Relaxed structures: Ia-3 Lu2O3(110) on P-43m Cu3NbSe4(110)

2 cells of Lu2O3(110) on 3 of Cu3NbSe4(110), with [001] along [1-11]; the film is strained by −4.9% and −4.9% in the plane and +4.8% along its normal. The learned potential PET-MAD placed the film on the substrate, for up to three pairs of terminations. DFT then relaxed up to 6 Å on each side of the interface, with the rest of the substrate held and the rest of the film rigid, and the same atoms of each slab alone.

The strained slab of Ia-3 Lu2O3(110) alone (80 Lu and 120 O atoms), relaxed in r2SCAN+rVV10:
200
Lattice="5.6223 7.9511 0 -11.2445 7.9511 0 0 0 30.72" pbc="T T F"
O -7.061 5.887 6.604
O 1.372 5.887 6.604
O -5.069 7.97 6.648
O 3.364 7.97 6.648
O -9.255 8.351 6.705
O -0.822 8.351 6.705
Lu -5.765 9.927 6.663
Lu 2.669 9.927 6.663
O -3.948 3.786 6.795
O -6.759 11.737 6.795
Lu -0.167 0.388 6.884
Lu -5.933 4.24 6.943
Lu 2.5 4.24 6.943
Lu -2.978 8.339 6.884
O -1.009 2.428 7.003
O -3.82 10.379 7.003
O -2.694 6.315 7.053
O -5.505 14.266 7.053
Lu -0.587 6.239 7.152
Lu -3.399 14.19 7.152
Lu -6.134 7.161 8.274
Lu 2.299 7.161 8.274
O 1.711 3.049 8.4
O -1.1 11 8.4
O -6.654 9.341 8.462
O 1.78 9.341 8.462
O -1.106 4.766 8.645
Lu -3.205 4.99 8.569
O -3.917 12.717 8.645
Lu -6.016 12.941 8.569
O -5.335 5.265 8.684
O 3.099 5.265 8.684
Lu -8.837 9.014 8.687
Lu -0.403 9.014 8.687
O 0.25 0.743 8.944
O -2.561 8.694 8.944
Lu -0.322 2.884 9.005
O -8.178 7.015 8.982
O 0.256 7.015 8.982
Lu -3.133 10.835 9.006
Lu 2.566 3.921 10.311
Lu -0.245 11.872 10.311
O -3.713 3.789 10.428
O -2.652 6.189 10.394
O -5.472 7.593 10.406
O 2.961 7.593 10.406
O -6.525 11.74 10.428
O -5.463 14.141 10.394
Lu -0.588 5.8 10.571
Lu -6.257 9.655 10.585
Lu 2.176 9.655 10.585
Lu -3.399 13.751 10.571
O -1.402 2.153 10.726
O 0.519 4.007 10.745
O -8.454 9.765 10.724
O -0.021 9.765 10.724
O -4.214 10.104 10.726
O -2.292 11.958 10.745
Lu -3.396 8.08 10.856
Lu 5.037 8.08 10.856
O -8.152 6.977 12.138
O 0.281 6.977 12.138
O -5.619 4.854 12.229
O 2.814 4.854 12.229
Lu -3.411 5.039 12.175
Lu -6.222 12.99 12.175
O 0.541 1.122 12.41
O -2.27 9.073 12.41
Lu -0.412 3.023 12.463
O -1.368 4.923 12.518
Lu -6.035 6.998 12.461
Lu 2.399 6.998 12.461
Lu -3.223 10.974 12.463
O -4.18 12.875 12.518
Lu -8.659 8.956 12.748
Lu -0.226 8.956 12.748
O -6.45 9.142 12.694
O 1.983 9.142 12.694
O -3.918 7.019 12.786
O 4.515 7.019 12.786
Lu -0.262 5.898 14.072
Lu -3.073 13.849 14.072
O -1.336 2.066 14.207
O 0.584 3.882 14.222
O -3.603 4.252 14.225
O -4.147 10.017 14.207
O -2.227 11.833 14.222
O -6.414 12.203 14.225
Lu -0.263 0.252 14.361
Lu -5.801 4.346 14.36
Lu 2.632 4.346 14.36
Lu -3.074 8.203 14.361
O -6.622 6.391 14.495
O 1.811 6.391 14.495
O -9.439 7.795 14.514
O -1.005 7.795 14.514
O -8.367 10.211 14.497
O 0.066 10.211 14.497
Lu -6.186 10.083 14.645
Lu 2.247 10.083 14.645
O -3.91 7.014 15.934
O 4.523 7.014 15.934
Lu -0.503 3.189 15.969
O -1.063 5.332 16.023
Lu -3.314 11.14 15.969
O -3.874 13.284 16.023
O -6.739 8.72 16.203
O 1.695 8.72 16.203
O 0.286 1.301 16.313
Lu -3.222 5.011 16.256
Lu -8.849 8.986 16.257
Lu -0.416 8.986 16.257
O -2.525 9.252 16.313
Lu -6.033 12.962 16.256
O -5.382 4.688 16.49
O 3.051 4.688 16.49
Lu -5.946 6.831 16.544
Lu 2.488 6.831 16.544
O -2.538 3.008 16.581
O -5.349 10.959 16.581
Lu -3.074 7.886 17.869
Lu 5.359 7.886 17.869
O 0.178 3.631 18.018
O -9.326 7.761 18.017
O -0.893 7.76 18.017
O -8.252 10.176 18.001
O 0.181 10.176 18.001
O -2.633 11.582 18.018
Lu -0.646 5.674 18.152
Lu -6.186 9.767 18.154
Lu 2.247 9.767 18.154
Lu -3.458 13.625 18.152
O -2.849 5.768 18.289
O -7.031 6.138 18.293
O 1.403 6.138 18.293
O -5.111 7.953 18.308
O 3.322 7.953 18.308
O -5.66 13.719 18.289
Lu 2.25 4.124 18.441
Lu -0.561 12.075 18.441
O -2.517 3.02 19.711
O -5.328 10.971 19.711
O 0.002 0.853 19.842
O -2.809 8.804 19.842
Lu -9.042 9.006 19.796
Lu -0.609 9.006 19.796
O -5.082 5.116 20.004
O 3.352 5.116 20.004
Lu -0.399 3.037 20.055
Lu -6.07 6.983 20.07
Lu 2.363 6.983 20.07
O -6.989 8.901 20.104
O 1.444 8.901 20.104
Lu -3.21 10.988 20.055
Lu -3.015 4.997 20.334
O -0.799 5.195 20.331
Lu -5.826 12.948 20.334
O -3.61 13.146 20.331
O 1.718 3.054 20.41
O -1.093 11.005 20.41
Lu -5.879 9.839 21.668
Lu 2.554 9.839 21.668
O -5.031 7.847 21.788
O 3.402 7.847 21.788
O -6.973 6.065 21.883
O 1.46 6.065 21.883
O -9.204 8.225 21.871
O -0.771 8.225 21.871
Lu -0.164 0.314 22.014
O -3.858 3.798 22.047
Lu -5.923 4.254 22.041
Lu 2.51 4.254 22.041
Lu -2.975 8.265 22.014
O -6.669 11.749 22.047
O -0.976 2.423 22.087
O -3.788 10.374 22.087
O -2.702 6.161 22.187
O -5.514 14.112 22.187
Lu -0.546 6.066 22.538
Lu -3.357 14.017 22.538
O 1.669 3.075 23.566
Lu -6.143 7.206 23.582
Lu 2.29 7.206 23.582
O -6.628 9.382 23.619
O 1.806 9.382 23.619
O -1.142 11.026 23.566
Lu -3.274 4.843 23.721
Lu -6.085 12.794 23.721
Lu -8.781 9.015 23.814
Lu -0.347 9.015 23.814
Lu -0.277 2.781 24.023
O -5.17 5.452 24.033
O 3.264 5.452 24.033
Lu -3.088 10.733 24.023
O 0.24 0.73 24.093
O -1.236 4.63 24.096
O -2.571 8.681 24.093
O -4.047 12.581 24.096
O -8.119 7.074 24.202
O 0.314 7.074 24.202
